Relaxed structures from a DFT study of interstitial O at the coincidence interface of Al-terminated θ-CuAl2(001) with O-terminated α-quartz SiO2(0001)

They can include metastable forms and reference structures, such as a clean host or a free molecule. Learned potentials proposed many of the starting structures, and made any amorphous part.

A periodic cell (Al64Cu32O), relaxed in r2SCAN:
97
Lattice="12.0028 0 0 0 12.0028 0 0 0 9.5995" pbc="T T T"
Al 8.058 0.963 0.019
Al 5.125 2.133 0.044
Al 11.027 2.056 0
Al 0.944 3.969 0.004
Al 6.995 4.003 0.006
Al 3.956 5.065 0.019
Al 9.942 5.054 0.008
Al 2.03 6.942 0.016
Al 8.047 6.955 0.008
Al 5.045 8.036 0.004
Al 10.995 8.002 0.006
Al 0.861 9.872 0.038
Al 6.964 9.95 0.003
Al 9.933 11.042 0.018
Cu 5.969 0.006 1.193
Cu 2.999 2.976 1.194
Cu 9.004 3.004 1.21
Cu 5.996 6.012 1.209
Cu 11.996 5.994 1.209
Cu 2.986 9.029 1.191
Cu 8.988 9.004 1.208
Cu 0.019 12 1.19
Al 3.948 0.952 2.415
Al 9.955 0.95 2.398
Al 6.955 2.044 2.404
Al 0.936 2.063 2.425
Al 5.034 3.963 2.405
Al 11.032 3.964 2.41
Al 2.046 5.041 2.403
Al 8.046 5.052 2.41
Al 3.941 6.964 2.4
Al 9.946 6.956 2.408
Al 0.952 8.044 2.404
Al 6.96 8.042 2.405
Al 5.051 9.946 2.425
Al 11.034 9.963 2.404
Al 2.042 11.053 2.408
Al 8.036 11.056 2.398
Cu 5.991 0 3.603
Cu 12 0.004 3.6
Cu 2.995 2.995 3.603
Cu 8.994 2.998 3.602
Cu 5.991 6.005 3.602
Cu 11.998 6.002 3.602
Cu 2.993 9.009 3.601
Cu 8.996 9.007 3.602
Al 2.041 0.954 4.794
Al 8.033 0.952 4.806
Al 11.035 2.044 4.802
Al 5.054 2.061 4.779
Al 0.954 3.961 4.801
Al 6.956 3.964 4.795
Al 3.944 5.041 4.804
Al 9.945 5.049 4.795
Al 2.044 6.965 4.803
Al 8.044 6.956 4.794
Al 5.031 8.045 4.801
Al 11.035 8.045 4.793
Al 0.931 9.944 4.774
Al 6.955 9.962 4.801
Al 3.945 11.052 4.794
Al 9.958 11.055 4.804
Cu 0.02 0.007 6.011
Cu 2.991 2.977 6.013
Cu 8.986 3.003 5.995
Cu 5.995 5.996 5.995
Cu 11.994 6.011 5.995
Cu 2.996 9.03 6.012
Cu 9.002 9.005 5.994
Cu 5.969 11.999 6.014
Al 9.932 0.965 7.185
Al 0.866 2.132 7.162
Al 6.964 2.054 7.201
Al 5.049 3.97 7.202
Al 10.995 3.999 7.196
Al 2.03 5.063 7.186
Al 8.044 5.051 7.197
Al 3.953 6.941 7.184
Al 9.941 6.953 7.197
Al 0.941 8.035 7.201
Al 6.997 8.004 7.197
Al 5.121 9.873 7.162
Al 11.027 9.951 7.2
Al 8.058 11.044 7.189
Al 4.083 1.091 7.263
Al 1.902 10.916 7.26
O 2.993 0.002 8.402
Cu 6.067 0.001 8.405
Cu 11.922 0.003 8.399
Cu 8.995 3.006 8.402
Cu 2.996 3.075 8.403
Cu 5.997 6.005 8.401
Cu 11.99 6.002 8.402
Cu 2.993 8.932 8.4
Cu 8.996 9.001 8.401
Al 1.904 1.092 9.542
Al 4.082 10.916 9.543

A periodic cell (Al60Cu30O61Si25), relaxed in r2SCAN with the first 33 atoms held:
176
Lattice="6.0007 6.0007 0 -12.0015 6.0007 0 0.1169 0.6609 22.6178" pbc="T T T"
Al 0.619 3.66 0.053
Al -5.55 5.508 0.087
Al 3.239 3.536 0.199
Al -7.924 4.222 0.271
Cu -5.971 8.107 0.367
Cu 0.267 1.267 0.821
Al 4.254 6.035 0.824
Al -0.19 6.169 0.822
Cu -5.81 2.96 0.87
Al -7.875 6.956 1.012
Cu -3.74 4.125 1.244
Al -4.161 9.247 1.242
Si 0.973 8.276 19.82
Si -8.948 5.575 20.029
Si -3.844 6.82 20.084
Si -0.735 3.488 20.204
Si -7.188 10.127 20.227
O -0.461 8.734 20.315
O -10.153 6.341 20.795
O -2.442 6.659 20.939
O -5.091 6.608 21.023
O 2.003 7.923 21.016
O -8.457 9.69 21.11
O -2.273 10.514 21.092
O 0.512 3.317 21.195
O -2.027 3.926 21.155
Al -1.923 8.589 21.187
O -5.868 10.186 21.176
Cu -9.641 8.009 22.038
Al -5.25 11.638 22.083
Al -3.192 2.905 22.272
Al -2.028 5.475 22.258
Cu 2.129 6.307 22.436
Cu -2.005 7.807 1.082
Cu -9.871 5.682 1.41
Cu -1.142 3.613 1.753
Cu -4.2 6.754 1.755
Cu 1.935 7.037 1.813
Cu -7.16 9.692 1.966
Al -2.235 5.669 2.87
Al 0.853 4.801 2.994
Al -5.187 4.774 3.095
Al -6.131 7.691 3.111
Al -0.206 7.711 3.115
Al -0.268 1.655 3.161
Al 2.747 2.851 3.222
Al -3.185 2.846 3.266
Al -8.081 5.745 3.289
Al -2.998 8.565 3.333
Al 3.807 5.642 3.352
Al -5.048 10.507 3.386
Cu -7.085 3.727 4.22
Cu -10.191 6.705 4.158
Cu -1.105 3.756 4.253
Cu -4.144 6.689 4.345
Cu 1.84 6.748 4.291
Cu -7.146 9.678 4.441
Al -2.073 1.695 5.512
Al 0.914 2.716 5.49
Al -5.056 2.796 5.467
Al -3.135 4.715 5.488
Al -6.166 5.786 5.476
Al -0.139 5.755 5.46
Al -8.165 7.671 5.519
Al -3.197 10.63 5.493
Al -2.054 7.58 5.575
Al -5.127 8.723 5.611
Al -6.221 11.772 5.551
Al 2.754 4.635 5.65
Cu -1.093 3.747 6.647
Cu -1.114 9.714 6.577
Cu -10.158 6.669 6.681
Cu 1.912 6.741 6.742
Cu -4.147 6.729 6.796
Cu -7.221 9.694 6.881
Al -7.955 5.82 7.652
Al -3.119 2.817 7.795
Al -5.069 4.673 7.817
Al -0.147 7.605 7.755
Al -3.172 8.782 7.822
Al -5.192 10.628 7.877
Al -0.085 1.695 7.991
Al 0.878 4.806 7.951
Al -2.2 5.729 7.994
Al 3.91 5.822 7.997
Al -9.281 8.698 8.03
Al -6.104 7.772 8.072
Cu -1.027 9.533 8.885
Cu -1.161 3.763 9.015
Cu -10.057 6.397 9.091
Cu 1.946 6.975 9.245
Cu -4.176 6.726 9.366
Cu -7.255 9.758 9.417
Al -8.569 4.779 10.104
Al -7.973 7.329 10.051
Al -5.963 5.231 10.289
Al -2.456 8.076 10.332
Al 0.686 3.903 10.472
Al 0.247 8.197 10.509
Al -2.459 2.494 10.556
Al -5.594 11.085 10.601
Al 3.317 5.601 10.752
Al -1.616 5.347 10.86
Al -5.593 8.107 10.879
O -1.179 7.129 11.141
Al -10.43 7.687 11.058
O -2.592 9.588 11.532
O -5.398 3.803 11.555
O -2.783 4.021 11.716
O 4.101 7.148 11.721
O -5.058 9.712 11.749
O -8.795 7.561 11.795
O -0.149 4.858 11.864
O -11.459 6.425 11.919
O 2.361 5.266 12.185
O -6.29 7.586 12.439
Si -4.168 4.111 12.605
Si -3.731 9.553 12.701
Si -0.74 0.854 12.85
Si 0.973 5.359 12.955
Si -7.751 7.805 13.029
O -4.337 5.593 13.21
O -3.562 8.118 13.396
O 0.519 6.815 13.531
O -0.416 2.196 13.643
O -8.045 9.281 13.615
O -3.669 10.766 13.733
O -4.147 3.029 13.8
O 5.029 5.638 13.867
O 1.027 4.32 14.194
O -8.06 6.778 14.228
Si -3.885 6.768 14.228
Si 1.093 7.862 14.635
Si -7.409 10.302 14.675
Si 0.055 3.204 14.819
Si -8.834 5.547 14.886
O -2.534 6.264 14.963
O -5.022 7.111 15.313
O -1.261 3.938 15.369
O -6.175 9.525 15.402
O -7.758 4.515 15.468
O 2.157 7.051 15.524
O -0.063 8.516 15.565
O 3.544 4.758 15.798
O 0.837 2.386 15.949
O -9.872 6.073 15.997
Si -2.002 5.191 16.059
Si -5.669 8.246 16.269
Si 2.719 5.925 16.544
Si -0.868 9.611 16.454
O -3.263 4.519 16.799
Si -10.501 7.266 16.899
O -0.985 5.983 17.03
O -6.858 7.487 17.061
O -5.84 4.566 17.254
O 1.507 5.156 17.299
O -4.535 8.8 17.278
O 3.71 6.748 17.509
O -1.91 8.916 17.496
O -11.664 6.636 17.82
O -9.338 7.964 17.787
Si -4.38 4.64 17.948
Si 0.207 5.711 18.103
Si -3.324 9.219 18.23
Si -7.816 7.798 18.337
Si 4.914 6.793 18.577
O -4.06 6.054 18.683
O -3.443 10.747 18.715
O 0.735 7.048 18.795
O -4.256 3.449 19
O -7.137 9.121 18.958
O -0.405 4.677 19.163
O -1.131 2.19 19.361
O -7.848 6.632 19.463
O 4.672 5.626 19.64
O -3.405 8.386 19.663

A periodic cell (Al60Cu30O61Si25), relaxed in r2SCAN with the first 33 atoms held:
176
Lattice="6.0007 6.0007 0 -12.0015 6.0007 0 0.1169 0.6609 22.6178" pbc="T T T"
Al 0.619 3.66 0.053
Al -5.55 5.508 0.087
Al 3.239 3.536 0.199
Al -7.924 4.222 0.271
Cu -5.971 8.107 0.367
Cu 0.267 1.267 0.821
Al 4.254 6.035 0.824
Al -0.19 6.169 0.822
Cu -5.81 2.96 0.87
Al -7.875 6.956 1.012
Cu -3.74 4.125 1.244
Al -4.161 9.247 1.242
Si 0.973 8.276 19.82
Si -8.948 5.575 20.029
Si -3.844 6.82 20.084
Si -0.735 3.488 20.204
Si -7.188 10.127 20.227
O -0.461 8.734 20.315
O -10.153 6.341 20.795
O -2.442 6.659 20.939
O -5.091 6.608 21.023
O 2.003 7.923 21.016
O -8.457 9.69 21.11
O -2.273 10.514 21.092
O 0.512 3.317 21.195
O -2.027 3.926 21.155
Al -1.923 8.589 21.187
O -5.868 10.186 21.176
Cu -9.641 8.009 22.038
Al -5.25 11.638 22.083
Al -3.192 2.905 22.272
Al -2.028 5.475 22.258
Cu 2.129 6.307 22.436
Cu -2.002 7.809 1.08
Cu -9.874 5.687 1.423
Cu -1.147 3.547 1.748
Cu -4.174 6.73 1.745
Cu 1.945 7.014 1.808
Cu -7.157 9.659 1.953
Al -2.21 5.623 2.868
Al 0.84 4.741 2.977
Al -5.211 4.744 3.072
Al -6.109 7.649 3.086
Al -0.2 7.667 3.104
Al -0.275 1.573 3.165
Al -9.252 8.789 3.197
Al -3.204 2.808 3.269
Al 3.807 5.585 3.33
Al -8.059 5.704 3.282
Al -3.015 8.524 3.333
Al -5.042 10.464 3.381
Cu -10.179 6.649 4.153
Cu -1.08 9.667 4.209
Cu -1.106 3.664 4.252
Cu -4.136 6.624 4.333
Cu 1.838 6.684 4.275
Cu -7.133 9.605 4.403
Al -0.152 5.673 5.428
Al -2.075 1.604 5.5
Al 0.934 2.641 5.489
Al -5.05 2.716 5.467
Al -3.13 4.637 5.475
Al -6.135 5.689 5.492
Al -8.125 7.578 5.497
Al -3.185 10.552 5.487
Al -6.197 11.693 5.549
Al 2.789 4.566 5.593
Al -2.058 7.515 5.553
Al -5.098 8.648 5.593
Cu -1.105 3.628 6.646
Cu -1.101 9.614 6.564
Cu -10.134 6.584 6.671
Cu 1.91 6.665 6.729
Cu -4.117 6.625 6.786
Cu -7.172 9.606 6.816
Al -7.959 5.698 7.654
Al -0.174 7.462 7.733
Al -4.95 4.516 7.812
Al 0.938 4.602 7.758
Al -3.026 2.628 7.942
Al -2.14 5.612 7.932
Al 3.965 5.722 7.88
Al -3.094 8.636 7.91
Al -5.121 10.513 7.875
Al -0.035 1.595 8.02
Al -6.083 7.619 8.008
Al -9.213 8.556 7.993
Cu -0.952 9.497 8.858
Cu -1.017 3.711 9.043
Cu -10.039 6.308 9.112
Cu 1.992 6.569 9.247
Cu -4.074 6.74 9.332
Cu -7.112 9.455 9.265
Al -8.525 4.647 10.109
Al -7.93 7.195 10.068
Al 0.813 8.573 10.105
Al -5.924 5.325 10.226
Al 0.925 4.292 10.4
Al -2.059 7.896 10.401
Al -2.306 2.589 10.641
Al -5.513 11.21 10.709
Al -5.493 8.115 10.829
O -7.222 10.843 10.817
Al 1.617 1.911 10.938
Al -1.612 5.344 10.87
Al 3.309 5.749 11.075
O -5.225 3.953 11.431
O -2.414 9.492 11.559
O -8.749 7.68 11.713
O -4.897 9.74 11.661
O -2.67 4.067 11.809
O -0.062 5.092 11.827
O 4.167 7.291 11.818
O -11.343 6.635 11.918
O -6.259 7.698 12.386
O 2.396 5.583 12.546
Si -4.109 4.203 12.606
Si -3.61 9.563 12.669
Si -0.623 0.958 12.887
Si -7.725 7.917 12.968
Si 0.905 5.557 13.073
O -4.325 5.676 13.202
O -3.533 8.175 13.453
O 0.327 6.976 13.625
O -8.028 9.384 13.57
O -0.34 2.291 13.7
O -3.575 10.821 13.654
O -4.196 3.117 13.785
O 5.178 5.701 13.861
O -8.041 6.874 14.158
O 0.887 4.499 14.292
Si -3.885 6.823 14.253
Si -7.388 10.393 14.642
Si 1.034 7.995 14.669
Si -8.827 5.656 14.83
Si 0.02 3.302 14.898
O -2.551 6.296 14.998
O -5.049 7.156 15.311
O -1.354 3.921 15.444
O -6.21 9.572 15.417
O -7.777 4.662 15.518
O 2.11 7.161 15.526
O -0.068 8.675 15.631
O 3.531 4.887 15.717
O -9.916 6.194 15.888
O 0.833 2.522 16.031
Si -2.068 5.207 16.097
Si -5.713 8.281 16.267
Si 2.684 6.007 16.508
Si -0.925 9.728 16.505
O -3.376 4.552 16.77
Si -10.527 7.319 16.888
O -6.908 7.509 17.036
O -1.049 5.988 17.077
O 1.476 5.208 17.243
O -4.597 8.812 17.308
O -5.933 4.653 17.378
O 3.666 6.787 17.518
O -1.974 8.958 17.479
O -11.701 6.642 17.765
O -9.365 7.95 17.824
Si -4.432 4.662 17.973
Si 0.189 5.72 18.097
Si -3.375 9.234 18.24
Si -7.832 7.795 18.341
Si 4.895 6.799 18.559
O -4.047 6.066 18.687
O -3.483 10.762 18.724
O 0.727 7.045 18.804
O -4.264 3.453 18.998
O -7.14 9.107 18.969
O -0.382 4.663 19.157
O -1.126 2.182 19.371
O -7.84 6.618 19.459
O 4.673 5.615 19.612
O -3.415 8.392 19.671

A periodic cell (Al60Cu30O61Si25), relaxed in r2SCAN with the first 33 atoms held:
176
Lattice="6.0007 6.0007 0 -12.0015 6.0007 0 0.1169 0.6609 22.6178" pbc="T T T"
Al 0.619 3.66 0.053
Al -5.55 5.508 0.087
Al 3.239 3.536 0.199
Al -7.924 4.222 0.271
Cu -5.971 8.107 0.367
Cu 0.267 1.267 0.821
Al 4.254 6.035 0.824
Al -0.19 6.169 0.822
Cu -5.81 2.96 0.87
Al -7.875 6.956 1.012
Cu -3.74 4.125 1.244
Al -4.161 9.247 1.242
Si 0.973 8.276 19.82
Si -8.948 5.575 20.029
Si -3.844 6.82 20.084
Si -0.735 3.488 20.204
Si -7.188 10.127 20.227
O -0.461 8.734 20.315
O -10.153 6.341 20.795
O -2.442 6.659 20.939
O -5.091 6.608 21.023
O 2.003 7.923 21.016
O -8.457 9.69 21.11
O -2.273 10.514 21.092
O 0.512 3.317 21.195
O -2.027 3.926 21.155
Al -1.923 8.589 21.187
O -5.868 10.186 21.176
Cu -9.641 8.009 22.038
Al -5.25 11.638 22.083
Al -3.192 2.905 22.272
Al -2.028 5.475 22.258
Cu 2.129 6.307 22.436
Cu -2.004 7.809 1.081
Cu -9.869 5.679 1.408
Cu -1.152 3.596 1.745
Cu -4.197 6.748 1.755
Cu 1.931 7.022 1.819
Cu -7.165 9.694 1.96
Al -2.232 5.659 2.868
Al 0.835 4.779 2.995
Al -5.205 4.763 3.087
Al -6.134 7.693 3.094
Al -0.216 7.705 3.114
Al -0.281 1.642 3.16
Al 2.741 2.844 3.216
Al -3.208 2.832 3.269
Al 3.786 5.637 3.341
Al -8.083 5.744 3.291
Al -3.008 8.558 3.329
Al -5.05 10.503 3.382
Cu -7.097 3.716 4.225
Cu -1.127 3.73 4.248
Cu -10.197 6.701 4.162
Cu -4.155 6.675 4.332
Cu 1.819 6.731 4.299
Cu -7.152 9.673 4.42
Al -0.175 5.733 5.441
Al -2.099 1.677 5.514
Al 0.902 2.714 5.486
Al -5.073 2.772 5.484
Al -3.153 4.695 5.477
Al -6.18 5.763 5.474
Al -8.155 7.666 5.522
Al -3.204 10.612 5.498
Al -6.226 11.771 5.548
Al 2.759 4.628 5.64
Al -2.074 7.571 5.569
Al -5.13 8.72 5.586
Cu -1.131 3.711 6.647
Cu -1.126 9.68 6.583
Cu -10.157 6.666 6.671
Cu -4.165 6.709 6.761
Cu 1.891 6.727 6.755
Cu -7.212 9.71 6.859
Al -7.967 5.786 7.654
Al -5.048 4.657 7.815
Al 0.875 4.709 7.826
Al -0.212 7.537 7.768
Al -3.124 2.778 7.86
Al -3.163 8.736 7.875
Al -5.161 10.613 7.861
Al -0.049 1.704 8.016
Al -2.21 5.688 7.974
Al 3.954 5.817 7.977
Al -6.151 7.772 7.994
Al -9.246 8.685 8.013
Cu -1.034 9.557 8.887
Cu -1.13 3.752 9.039
Cu -10.015 6.389 9.082
Cu 1.983 6.761 9.249
Cu -4.205 6.867 9.244
Cu -7.199 9.762 9.415
Al 0.872 8.779 9.987
Al -7.947 7.356 10.051
Al -8.523 4.792 10.152
Al -5.953 5.43 10.246
Al 0.865 4.055 10.372
Al -2.273 8.047 10.405
Al -2.362 2.415 10.574
Al -5.533 11.132 10.588
Al 3.388 5.514 10.831
Al -5.556 8.197 10.84
Al -1.582 5.129 11.024
Al -10.392 7.767 11.011
O -5.214 4.026 11.402
O -1.878 6.752 11.427
O -2.504 9.589 11.567
O 4.194 7.1 11.709
O -4.981 9.761 11.724
O -2.679 3.88 11.845
O 0.011 4.862 11.833
O -8.765 7.598 11.78
O -11.372 6.483 11.901
O 2.481 5.344 12.331
O -6.255 7.634 12.389
Si -4.111 4.153 12.615
Si -3.674 9.593 12.709
Si -0.653 0.851 12.854
Si 1.043 5.37 13
Si -7.709 7.832 13.008
O -4.256 5.627 13.226
O -3.579 8.2 13.475
O 0.485 6.782 13.584
O -8.007 9.3 13.607
O -0.387 2.198 13.655
O -3.628 10.839 13.703
O -4.279 3.056 13.771
O 5.153 5.619 13.852
O 1.062 4.302 14.218
O -7.984 6.796 14.209
Si -3.852 6.813 14.246
Si 1.041 7.871 14.643
Si -7.371 10.319 14.669
Si 0.049 3.222 14.831
Si -8.807 5.599 14.876
O -2.518 6.337 15.02
O -1.281 3.98 15.31
O -5.028 7.101 15.314
O -6.172 9.527 15.43
O -7.777 4.546 15.502
O 2.151 7.115 15.535
O -0.106 8.515 15.586
O 3.562 4.826 15.747
O 0.774 2.424 16.013
O -9.863 6.154 15.956
Si -1.995 5.215 16.062
Si -5.669 8.232 16.275
Si 2.732 5.969 16.524
Si -0.883 9.627 16.47
O -3.249 4.523 16.8
Si -10.508 7.295 16.91
O -0.96 5.97 17.039
O -6.866 7.479 17.062
O -5.835 4.572 17.257
O 1.538 5.177 17.288
O -4.538 8.782 17.293
O 3.732 6.772 17.496
O -1.914 8.928 17.519
O -11.645 6.622 17.836
O -9.34 7.986 17.798
Si -4.372 4.639 17.946
Si 0.233 5.704 18.103
Si -3.333 9.22 18.239
Si -7.818 7.801 18.339
Si 4.924 6.793 18.576
O -4.054 6.053 18.685
O -3.455 10.75 18.719
O 0.746 7.04 18.806
O -4.254 3.448 18.999
O -7.128 9.116 18.963
O -0.379 4.665 19.16
O -1.125 2.184 19.37
O -7.851 6.632 19.463
O 4.663 5.622 19.632
O -3.409 8.389 19.676

A periodic cell (Al60Cu30O61Si25), relaxed in r2SCAN with the first 33 atoms held:
176
Lattice="6.0007 6.0007 0 -12.0015 6.0007 0 0.1169 0.6609 22.6178" pbc="T T T"
Al 0.619 3.66 0.053
Al -5.55 5.508 0.087
Al 3.239 3.536 0.199
Al -7.924 4.222 0.271
Cu -5.971 8.107 0.367
Cu 0.267 1.267 0.821
Al 4.254 6.035 0.824
Al -0.19 6.169 0.822
Cu -5.81 2.96 0.87
Al -7.875 6.956 1.012
Cu -3.74 4.125 1.244
Al -4.161 9.247 1.242
Si 0.973 8.276 19.82
Si -8.948 5.575 20.029
Si -3.844 6.82 20.084
Si -0.735 3.488 20.204
Si -7.188 10.127 20.227
O -0.461 8.734 20.315
O -10.153 6.341 20.795
O -2.442 6.659 20.939
O -5.091 6.608 21.023
O 2.003 7.923 21.016
O -8.457 9.69 21.11
O -2.273 10.514 21.092
O 0.512 3.317 21.195
O -2.027 3.926 21.155
Al -1.923 8.589 21.187
O -5.868 10.186 21.176
Cu -9.641 8.009 22.038
Al -5.25 11.638 22.083
Al -3.192 2.905 22.272
Al -2.028 5.475 22.258
Cu 2.129 6.307 22.436
Cu -2.004 7.808 1.083
Cu -9.875 5.683 1.416
Cu -1.155 3.557 1.746
Cu -4.185 6.734 1.753
Cu 1.942 7.01 1.808
Cu -7.158 9.665 1.956
Al -2.219 5.628 2.868
Al 0.832 4.741 2.983
Al -5.207 4.742 3.082
Al -6.122 7.656 3.1
Al -0.199 7.68 3.106
Al -0.279 1.588 3.163
Al -9.248 8.805 3.207
Al -3.214 2.805 3.267
Al 3.805 5.591 3.34
Al -8.076 5.704 3.28
Al -3.013 8.528 3.335
Al -5.044 10.476 3.391
Cu -10.185 6.663 4.162
Cu -1.089 9.678 4.214
Cu -1.124 3.676 4.253
Cu -4.139 6.635 4.338
Cu 1.828 6.684 4.277
Cu -7.129 9.621 4.423
Al -0.166 5.679 5.431
Al -2.099 1.61 5.502
Al -5.058 2.716 5.469
Al 0.913 2.65 5.48
Al -3.152 4.644 5.478
Al -6.137 5.697 5.491
Al -8.126 7.596 5.492
Al -3.183 10.559 5.496
Al 2.804 4.568 5.619
Al -2.07 7.533 5.571
Al -5.099 8.656 5.604
Al -6.217 11.709 5.57
Cu -1.111 9.628 6.573
Cu -1.146 3.623 6.65
Cu -10.145 6.592 6.666
Cu 1.91 6.638 6.732
Cu -4.131 6.636 6.8
Cu -7.157 9.625 6.864
Al -7.912 5.753 7.638
Al 0.92 4.543 7.713
Al -0.174 7.479 7.724
Al -4.964 4.526 7.83
Al -2.159 5.629 7.934
Al -3.118 8.658 7.926
Al -5.117 10.541 7.899
Al -0.043 1.627 8.048
Al -3.106 2.561 7.965
Al -9.177 8.576 7.969
Al 3.927 5.678 8.058
Al -6.044 7.697 8.053
Cu -0.956 9.507 8.867
Cu -1.182 3.663 9.036
Cu -9.987 6.372 9.073
Cu 1.863 6.492 9.26
Cu -4.063 6.749 9.383
Cu -7.163 9.644 9.423
Al -8.561 4.667 10.07
Al -7.874 7.217 10.053
Al -5.93 5.33 10.243
Al 0.719 8.52 10.206
Al 0.545 4.524 10.29
Al -2.093 7.968 10.434
Al -5.568 11.127 10.578
Al -2.425 2.497 10.705
Al 3.058 4.753 10.881
Al -1.846 5.389 10.889
Al -5.516 8.183 10.856
O 1.716 3.434 11.046
Al -10.31 7.693 10.976
O -5.334 3.967 11.498
O -2.466 9.555 11.558
O -4.944 9.787 11.725
O -2.786 4.085 11.793
O -0.223 5.171 11.834
O -11.474 6.56 11.792
O -8.721 7.457 11.789
O -1.866 1.456 11.968
O 2.372 5.57 12.311
O -6.228 7.677 12.412
Si -4.185 4.235 12.638
Si -3.63 9.624 12.703
Si -0.667 0.962 12.876
Si 0.924 5.569 12.97
Si -7.694 7.849 13.001
O -4.333 5.736 13.186
O -3.523 8.237 13.497
O -8.04 9.361 13.49
O 0.417 7.003 13.557
O -0.074 2.17 13.74
O -3.565 10.894 13.671
O 5.156 5.66 13.807
O -4.232 3.199 13.86
O 0.938 4.52 14.208
O -7.953 6.88 14.26
Si -3.868 6.853 14.257
Si -7.41 10.367 14.595
Si 1.038 7.997 14.67
Si 0.106 3.311 14.856
Si -8.813 5.678 14.881
O -2.538 6.286 14.978
O -1.319 3.913 15.316
O -5.023 7.151 15.332
O -6.247 9.53 15.379
O 2.112 7.167 15.534
O -7.817 4.632 15.569
O -0.116 8.615 15.617
O 3.511 4.87 15.668
O -9.911 6.259 15.903
Si -2.024 5.172 16.042
O 0.877 2.631 16.091
Si -5.709 8.277 16.265
Si 2.706 6.002 16.491
Si -0.92 9.693 16.512
O -3.301 4.519 16.778
Si -10.508 7.388 16.908
O -0.989 5.937 17.019
O -6.881 7.494 17.059
O -5.88 4.619 17.328
O 1.526 5.208 17.269
O -4.59 8.85 17.283
O 3.716 6.776 17.476
O -1.954 8.94 17.519
O -11.67 6.693 17.784
O -9.333 7.983 17.851
Si -4.389 4.646 17.955
Si 0.214 5.707 18.088
Si -3.372 9.236 18.24
Si -7.807 7.792 18.359
Si 4.911 6.806 18.555
O -4.035 6.054 18.685
O -3.476 10.765 18.722
O 0.714 7.045 18.802
O -4.253 3.444 18.995
O -7.106 9.098 18.983
O -0.376 4.657 19.15
O -1.146 2.179 19.382
O -7.83 6.613 19.471
O 4.681 5.61 19.595
O -3.43 8.393 19.67
